Relaxed structures: In0.5Ga0.5As/Al0.625Ga0.375As0.625Sb0.375 on InP(001)

Each layer is strained to the substrate's lattice, and an alloy is one quasirandom cell.

A superlattice of the two layers (Al13As40Ga23In12Sb8), relaxed in r2SCAN:
96
Lattice="8.3226 0 0 0 8.3226 0 0 0 34.9307" pbc="T T T"
Ga 0.006 4.17 0.624
In 8.304 8.317 0.646
Ga 4.177 0.067 0.67
Ga 4.151 4.101 0.684
As 2.066 4.148 2.003
As 6.249 4.228 2.031
As 2.183 0.024 2.085
As 6.137 8.254 2.153
Ga 6.197 6.2 3.54
In 2.106 2.117 3.639
In 6.224 2.12 3.619
In 2.118 6.217 3.596
As 8.2 6.244 4.977
As 4.28 6.14 5.101
As 8.321 2.074 5.157
As 4.171 2.191 5.242
Ga 4.207 4.208 6.637
In 8.285 4.213 6.636
In 4.202 8.286 6.64
In 8.273 8.266 6.647
As 2.19 4.274 8.05
As 6.138 4.171 8.167
As 2.08 8.211 8.168
As 6.235 0.004 8.285
In 2.117 2.118 9.574
Ga 6.201 2.121 9.59
Ga 2.124 6.203 9.568
Ga 6.208 6.214 9.577
As 8.322 6.138 10.878
As 8.213 2.193 10.988
As 4.172 6.241 10.996
As 4.27 2.079 11.109
Ga 4.207 4.201 12.413
Ga 8.27 4.206 12.394
Ga 4.206 8.28 12.433
In 8.287 8.29 12.392
As 2.075 4.172 13.671
As 2.176 8.318 13.798
As 6.239 4.276 13.859
As 6.156 8.206 13.939
In 2.115 2.134 15.292
In 2.09 6.194 15.319
In 6.212 2.1 15.357
Ga 6.224 6.219 15.404
As 8.258 6.222 16.836
As 0.03 2.097 16.864
As 4.217 6.208 16.871
As 4.132 2.109 16.952
Al 0.085 0.004 18.164
Ga 0.001 4.151 18.243
Al 4.062 8.301 18.213
Ga 4.157 4.18 18.31
As 6.265 4.145 19.642
Sb 6.255 0.007 19.663
As 2.054 4.167 19.666
As 2.053 8.319 19.654
Ga 1.996 6.238 21.043
Al 2.067 2.086 21.067
Ga 6.249 2.183 21.124
Ga 6.33 6.127 21.074
As 0 2.111 22.486
As 4.159 2.123 22.479
Sb 4.167 6.215 22.542
As 8.319 6.207 22.508
Al 8.232 0.006 23.815
Al 4.274 0.137 23.93
Al 8.321 4.147 23.91
Al 4.159 4.038 24.027
As 6.292 0.04 25.35
As 2.041 4.099 25.322
As 6.278 4.126 25.35
Sb 2.054 0.03 25.354
Al 2.076 6.096 26.729
Ga 6.251 6.24 26.709
Al 6.36 2.089 26.795
Al 1.961 2.197 26.865
Sb 4.168 2.104 28.304
As 8.315 2.123 28.315
Sb 0.003 6.213 28.32
Sb 4.16 6.211 28.309
Al 0.101 0.128 29.748
Al 4.035 0.005 29.871
Ga 8.301 4.062 29.852
Ga 4.186 4.15 29.924
As 2.065 4.121 31.249
As 2.026 0.047 31.296
Sb 6.272 0.03 31.27
As 6.26 4.113 31.287
Ga 1.982 6.215 32.591
Al 2.085 2.112 32.735
Ga 6.35 6.135 32.668
Ga 6.227 2.167 32.798
As 0.002 2.184 34.108
As 0.022 6.143 34.077
Sb 4.149 6.232 34.092
As 4.154 2.099 34.175
